Relaxed structures from a DFT study of Au on Zn's site in ZnO (P63mc)

They can include metastable forms, forms that only their symmetry keeps from distorting, and reference structures, such as a clean host or a free molecule. Many lattices were held, and may come from another functional. Learned potentials proposed many of the starting structures, and made any amorphous part.

A supercell with the defect (1 Au, 70 O and 69 Zn atoms, charge +1), relaxed in r2SCAN:
140
Lattice="0 11.2078 -5.2115 8.0885 -8.4059 -5.2115 -8.0885 -8.4059 -5.2115" pbc="T T T"
O -0.005 -9.382 -13.646
O -0.018 -3.748 -13.633
Zn 1.614 -4.74 -13.188
Zn -0.037 -7.506 -13.079
Zn -1.635 -4.655 -13
Zn -3.212 -1.886 -13.024
Zn 0.01 -1.876 -13.012
Zn 3.225 -1.878 -13.015
O 1.619 -4.721 -11.179
O -0.03 -13.019 -11.052
O -1.624 -10.254 -11.051
O 1.618 -10.278 -11.051
O 0.007 -7.476 -11.109
O 3.23 -7.475 -11.108
O -3.209 -1.891 -11.055
O -1.553 0.937 -11.059
O 1.618 0.917 -11.052
O 4.789 0.936 -11.059
O -3.25 -7.462 -11.045
O -1.617 -4.679 -11.035
O 0.014 -1.878 -11.03
O 3.223 -1.877 -11.032
O -4.522 0.915 -10.964
Au -6.47 1.498 -10.731
Zn 1.619 -6.55 -10.454
Zn 0.035 -3.772 -10.478
Zn 3.203 -3.768 -10.477
Zn -0.044 -14.886 -10.401
Zn 1.619 -12.153 -10.425
Zn -1.634 -12.115 -10.418
Zn 0.01 -9.337 -10.443
Zn -1.604 -6.553 -10.445
Zn -3.226 -3.753 -10.411
Zn -4.812 -0.991 -10.39
Zn -1.606 -0.928 -10.436
Zn 1.619 -0.937 -10.399
Zn 4.843 -0.928 -10.433
Zn 0.038 1.894 -10.434
Zn 3.199 1.892 -10.433
Zn -3.039 1.993 -10.343
Zn 6.273 1.994 -10.344
O -6.471 1.716 -8.67
O -3.194 -9.323 -8.456
O 0.02 -9.33 -8.465
O 3.217 -9.331 -8.465
O -1.607 -6.545 -8.468
O 1.617 -6.535 -8.483
O 4.842 -6.548 -8.467
O -6.471 -3.763 -8.45
O 0.012 -3.757 -8.487
O 3.226 -3.755 -8.486
O -1.628 -0.931 -8.452
O 4.865 -0.93 -8.451
O -0.002 1.888 -8.456
O 3.238 1.889 -8.454
O -1.611 4.669 -8.455
O 4.845 4.67 -8.454
O 1.617 -12.153 -8.443
O -1.611 -12.141 -8.436
O -4.869 -6.58 -8.442
O -3.238 -3.758 -8.443
O 6.473 -3.758 -8.443
O -4.848 -0.975 -8.435
O 1.62 -0.931 -8.378
O -3.205 1.88 -8.397
O 6.44 1.883 -8.397
O -4.837 4.656 -8.422
O 1.617 4.688 -8.446
Zn -0.039 -1.906 -7.882
Zn 3.278 -1.906 -7.877
Zn -4.82 0.9 -7.865
Zn 1.617 0.986 -7.862
Zn -4.672 -10.348 -7.79
Zn -1.57 -10.272 -7.821
Zn 1.618 -10.286 -7.828
Zn 4.81 -10.273 -7.823
Zn -3.222 -7.454 -7.813
Zn 0.009 -7.468 -7.833
Zn 3.223 -7.471 -7.833
Zn -4.856 -4.694 -7.806
Zn -1.61 -4.682 -7.842
Zn 1.619 -4.683 -7.829
Zn 4.846 -4.684 -7.842
Zn -6.47 -1.9 -7.808
Zn -3.229 -1.897 -7.811
Zn 6.462 -1.898 -7.81
Zn -1.592 0.929 -7.805
Zn 4.831 0.929 -7.802
Zn -3.221 3.748 -7.788
Zn 0.002 3.751 -7.815
Zn 3.231 3.753 -7.812
Zn -1.644 6.52 -7.817
Zn 1.615 6.546 -7.805
O 0.015 -7.454 -5.854
O 3.22 -7.454 -5.854
O 1.618 -4.653 -5.852
O -1.605 -4.639 -5.86
O 4.841 -4.639 -5.86
O -3.197 -7.414 -5.842
O 6.432 -7.413 -5.842
O -6.472 -7.212 -5.776
O -4.822 -4.614 -5.842
O -0.019 -1.869 -5.847
O 3.252 -1.869 -5.845
O -3.229 -1.848 -5.841
O -1.602 0.946 -5.835
O 1.618 0.963 -5.847
O -3.236 3.728 -5.824
O 0.005 3.747 -5.841
O 3.231 3.746 -5.838
O -1.644 6.516 -5.846
O 1.618 6.57 -5.831
O -0.331 9.323 -5.752
Zn 1.615 -0.924 -5.662
Zn -4.81 -6.481 -5.191
Zn -1.58 -6.492 -5.216
Zn 1.617 -6.517 -5.21
Zn 4.813 -6.492 -5.215
Zn -3.217 -3.71 -5.207
Zn 0.005 -3.742 -5.212
Zn 3.233 -3.743 -5.21
Zn -4.862 -0.93 -5.231
Zn -1.637 -0.909 -5.218
Zn 4.87 -0.912 -5.217
Zn -3.248 1.855 -5.233
Zn -0.005 1.892 -5.196
Zn 3.241 1.891 -5.194
Zn -1.625 4.654 -5.201
Zn 1.617 4.683 -5.21
Zn -0.043 7.415 -5.179
O -0.012 -3.752 -3.235
O 3.246 -3.753 -3.234
O -3.243 -3.735 -3.226
O -1.657 -0.916 -3.246
O 0.016 1.827 -3.231
Zn -0.182 -1.943 -2.578
Zn -1.631 0.952 -2.6
Zn 0.002 3.713 -2.593
Zn 1.617 0.978 -2.472
O 1.618 -1.102 -2.357
